Relaxed point defects in Ni5Pd4 (I4/mmm)

Each is one defect in a periodic cell, named by the atoms that it adds and removes. Nearby atoms may have rearranged, and its site needn't be the most stable one. Unless it was free, the lattice is the bulk crystal's, which may come from another functional.

One Ni vacancy (Ni39Pd32, net moment 45.1 μB), relaxed in r2SCAN:
71
Lattice="-7.8178 0 7.45 0 7.8178 7.45 -15.6357 15.6357 14.9" pbc="T T T"
Ni -1.238 1.238 1.923
Ni -2.658 2.658 3.748
Ni -3.909 3.909 5.583
Pd -7.818 2.328 7.45
Ni -5.182 2.636 7.45
Ni -5.152 5.152 7.45
Ni -2.636 5.182 7.45
Pd -7.818 5.285 7.45
Ni -7.818 7.818 7.45
Pd -5.285 7.818 7.45
Pd -2.328 7.818 7.45
Pd -9.216 3.873 9.297
Pd -6.42 3.873 9.297
Pd -3.873 6.42 9.297
Ni -9.082 6.553 9.293
Ni -6.553 6.553 9.293
Ni -9.082 9.082 9.293
Ni -6.553 9.082 9.293
Pd -3.873 9.216 9.297
Pd -7.818 5.302 11.142
Pd -10.333 7.818 11.142
Ni -7.818 7.818 11.117
Pd -5.302 7.818 11.142
Pd -7.818 10.333 11.142
Ni -10.476 5.16 11.152
Ni -10.476 10.476 11.152
Ni -5.16 10.476 11.152
Ni -9.056 6.58 12.977
Ni -9.056 9.056 12.977
Ni -6.58 9.056 12.977
Ni -11.727 11.727 13.033
Pd -11.691 6.42 13.053
Pd -11.691 9.216 13.053
Pd -9.216 11.691 13.053
Pd -6.42 11.691 13.053
Pd -15.636 10.351 14.9
Ni -12.97 10.484 14.9
Ni -10.454 10.454 14.9
Ni -13 13 14.9
Ni -10.484 12.97 14.9
Pd -15.636 13.308 14.9
Pd -13.308 15.636 14.9
Pd -10.351 15.636 14.9
Pd -17.033 11.763 16.747
Pd -14.238 11.763 16.747
Pd -11.763 14.238 16.747
Pd -11.763 17.033 16.747
Ni -11.727 11.727 16.767
Ni -16.874 14.398 16.823
Ni -14.398 14.398 16.823
Ni -14.398 16.874 16.823
Ni -18.294 12.978 18.648
Ni -12.978 12.978 18.648
Ni -12.978 18.294 18.648
Pd -15.636 13.12 18.658
Pd -18.151 15.636 18.658
Ni -15.636 15.636 18.683
Pd -13.12 15.636 18.658
Pd -15.636 18.151 18.658
Pd -19.58 14.238 20.503
Ni -16.9 14.371 20.507
Ni -14.371 14.371 20.507
Ni -16.9 16.9 20.507
Ni -14.371 16.9 20.507
Pd -19.58 17.033 20.503
Pd -17.033 19.58 20.503
Pd -14.238 19.58 20.503
Ni -18.302 18.302 22.35
Ni -19.545 19.545 24.217
Ni -20.796 20.796 26.052
Ni -22.216 22.216 27.877

One Pd vacancy (Ni40Pd31, net moment 45 μB), relaxed in r2SCAN:
71
Lattice="-7.8178 0 7.45 0 7.8178 7.45 -15.6357 15.6357 14.9" pbc="T T T"
Ni -1.236 1.241 1.863
Ni -2.659 2.652 3.744
Ni -3.914 3.902 5.598
Pd -7.806 2.481 7.45
Ni -5.191 2.652 7.45
Ni -5.175 5.179 7.45
Pd -5.327 7.818 7.45
Pd -2.488 7.818 7.45
Pd -9.229 3.895 9.315
Pd -6.414 3.909 9.312
Pd -3.906 6.419 9.316
Ni -9.083 6.559 9.309
Ni -6.567 6.57 9.317
Ni -9.083 9.077 9.309
Ni -6.567 9.066 9.317
Pd -3.906 9.216 9.316
Ni -10.476 5.166 11.156
Pd -7.815 5.312 11.162
Pd -10.323 7.818 11.175
Ni -7.812 7.818 11.215
Pd -5.313 7.818 11.205
Pd -7.815 10.324 11.162
Ni -10.476 10.47 11.156
Ni -5.16 10.482 11.182
Pd -11.723 6.419 13.034
Ni -9.054 6.576 13.037
Ni -9.054 9.059 13.037
Pd -11.723 9.216 13.034
Ni -11.732 11.734 13.048
Pd -9.229 11.713 13.035
Pd -6.414 11.727 13.038
Ni -6.519 9.057 13.085
Ni -12.993 10.456 14.9
Ni -10.464 10.481 14.9
Ni -13.009 12.983 14.9
Ni -10.499 12.975 14.9
Pd -7.831 13.113 14.9
Pd -15.624 13.155 14.9
Ni -15.519 15.636 14.9
Pd -10.322 15.636 14.9
Ni -7.827 15.636 14.9
Pd -11.761 14.261 16.712
Ni -14.336 14.397 16.715
Ni -14.336 16.874 16.715
Pd -11.761 17.01 16.712
Pd -17.047 11.741 16.765
Pd -14.231 11.727 16.762
Ni -11.732 11.734 16.752
Ni -16.872 14.394 16.763
Ni -18.294 12.983 18.644
Ni -12.978 12.971 18.618
Pd -15.633 13.13 18.638
Pd -18.141 15.636 18.625
Ni -15.63 15.636 18.585
Pd -13.131 15.636 18.595
Pd -15.633 18.141 18.638
Ni -12.978 18.3 18.618
Pd -19.578 14.261 20.538
Ni -16.901 14.377 20.491
Ni -14.385 14.388 20.483
Ni -16.901 16.895 20.491
Ni -14.385 16.883 20.483
Pd -19.578 17.01 20.538
Pd -14.231 19.545 20.488
Pd -17.047 19.558 20.485
Pd -15.649 18.158 22.35
Ni -18.317 18.297 22.35
Ni -18.281 20.79 22.35
Ni -19.549 19.537 24.202
Ni -20.796 20.789 26.082
Ni -22.154 22.215 27.985
